Relaxed surfaces of Sr3Al2Si3O12 (Ia-3d)

Miller indices refer to the conventional cell with roughly a = 12.2 Å. A slab's termination, or an adsorbate's site, needn't be the most stable one. Unless it was free, the lattice is the bulk crystal's, which may come from another functional.

A (100) slab (16 Al, 96 O, 24 Si and 24 Sr atoms), relaxed in r2SCAN with the first 68 atoms held:
160
Lattice="12.1562 0 0 0 12.1562 0 0 0 27.5562" pbc="T T F"
O 0.496 1.823 11.747
O 11.66 4.255 11.747
O 5.582 7.901 11.747
O 6.574 10.333 11.747
O 10.333 0.511 11.762
O 1.823 5.567 11.762
O 7.901 6.589 11.762
O 4.255 11.645 11.762
Al 0 0 12.259
Al 6.078 0 12.259
Sr 3.039 1.52 12.259
Si 9.117 1.52 12.259
Si 3.039 4.559 12.259
Sr 9.117 4.559 12.259
Al 0 6.078 12.259
Al 6.078 6.078 12.259
Sr 3.039 7.598 12.259
Si 9.117 7.598 12.259
Si 3.039 10.637 12.259
Sr 9.117 10.637 12.259
O 7.901 0.511 12.755
O 5.582 1.823 12.77
O 6.574 4.255 12.77
O 4.255 5.567 12.755
O 10.333 6.589 12.755
O 0.496 7.901 12.77
O 11.66 10.333 12.77
O 1.823 11.645 12.755
O 9.614 2.528 13.475
O 2.543 3.55 13.475
O 8.621 8.606 13.475
O 3.535 9.628 13.475
Sr 0 3.039 13.778
Si 6.078 3.039 13.778
Si 0 9.117 13.778
Sr 6.078 9.117 13.778
O 11.645 0.496 14.082
O 0.511 5.582 14.082
O 6.589 6.574 14.082
O 5.567 11.66 14.082
O 3.55 1.216 14.801
O 7.294 2.543 14.786
O 4.862 3.535 14.786
O 8.606 4.862 14.801
O 2.528 7.294 14.801
O 10.94 8.621 14.786
O 1.216 9.614 14.786
O 9.628 10.94 14.801
Sr 1.52 0 15.298
Si 4.559 0 15.298
Sr 7.598 0 15.298
Si 10.637 0 15.298
Al 3.039 3.039 15.298
Al 9.117 3.039 15.298
Si 1.52 6.078 15.298
Sr 4.559 6.078 15.298
Si 7.598 6.078 15.298
Sr 10.637 6.078 15.298
Al 3.039 9.117 15.298
Al 9.117 9.117 15.298
O 9.628 1.216 15.794
O 1.216 2.543 15.809
O 10.94 3.535 15.809
O 2.528 4.862 15.794
O 8.606 7.294 15.794
O 4.862 8.621 15.809
O 7.294 9.614 15.809
O 3.55 10.94 15.794
Sr 0 3.039 7.603
Si 0 9.117 7.642
O 5.279 6.533 7.928
O 6.877 11.701 7.928
O 0.686 0.688 8.059
O 11.47 5.39 8.059
O 1.258 8.647 8.585
O 10.899 9.587 8.585
O 4.422 2.387 8.709
O 7.734 3.691 8.709
Sr 7.427 6.112 8.784
O 9.596 7.296 8.798
O 2.561 10.938 8.798
Sr 4.729 12.123 8.784
O 8.751 1.208 8.893
O 3.405 4.87 8.893
Sr 1.421 6.107 9.047
Sr 10.735 12.127 9.047
Si 4.454 6.122 9.217
Si 7.702 12.112 9.217
Si 1.589 0.045 9.26
Si 10.567 6.033 9.26
Al 9.112 2.941 9.483
Al 3.044 3.137 9.483
Al 9.039 8.958 9.46
Al 3.117 9.276 9.46
O 10.963 2.577 9.653
O 1.193 3.501 9.653
O 3.417 7.4 9.657
O 7.302 8.588 9.73
O 4.854 9.647 9.73
O 8.739 10.834 9.657
O 2.567 1.234 9.826
O 9.589 4.844 9.826
O 6.623 0.447 10.4
Sr 6.078 3.039 10.435
O 5.533 5.632 10.4
O 11.654 6.58 10.423
O 0.502 11.654 10.423
Si 0 3.039 10.729
Sr 0 9.117 10.719
Si 6.078 9.117 10.686
O 8.582 2.538 11.13
O 3.575 3.54 11.13
O 9.689 8.611 11.103
O 2.467 9.623 11.103
O 0.56 6.624 16.438
O 11.596 11.61 16.438
O 5.551 0.517 16.475
O 6.606 5.562 16.475
Sr 6.078 3.039 16.768
Si 6.078 9.117 16.817
Si 0 3.039 16.887
Sr 0 9.117 17.102
O 2.606 8.567 17.182
O 9.55 9.667 17.182
O 3.825 2.39 17.645
O 8.331 3.689 17.645
O 11.698 1.784 17.836
O 0.458 4.295 17.836
O 4.292 6.407 17.884
O 6.484 7.909 17.87
O 5.672 10.326 17.87
O 7.864 11.827 17.884
Al 6.079 0.012 18.108
Al 11.796 0.004 18.111
Al 0.36 6.074 18.111
Al 6.077 6.066 18.108
O 11.275 7.175 18.434
Si 3.159 7.524 18.352
Si 8.997 10.71 18.352
O 0.881 11.06 18.434
Sr 9.091 7.645 18.56
Sr 3.065 10.59 18.56
O 6.589 1.721 18.743
O 5.567 4.357 18.743
O 1.917 6.542 18.842
O 10.239 11.692 18.842
Sr 9.276 1.796 18.858
Sr 2.88 4.282 18.858
O 4.583 0.173 19.116
Si 3.772 1.604 19.126
Si 8.384 4.474 19.126
O 7.573 5.905 19.116
O 3.804 8.43 19.53
O 8.352 9.805 19.53
O 2.281 1.675 19.608
Si 6.078 3.039 19.603
O 9.875 4.403 19.608
Sr 6.078 9.117 19.955
O 4.669 2.556 20.254
O 7.488 3.522 20.254
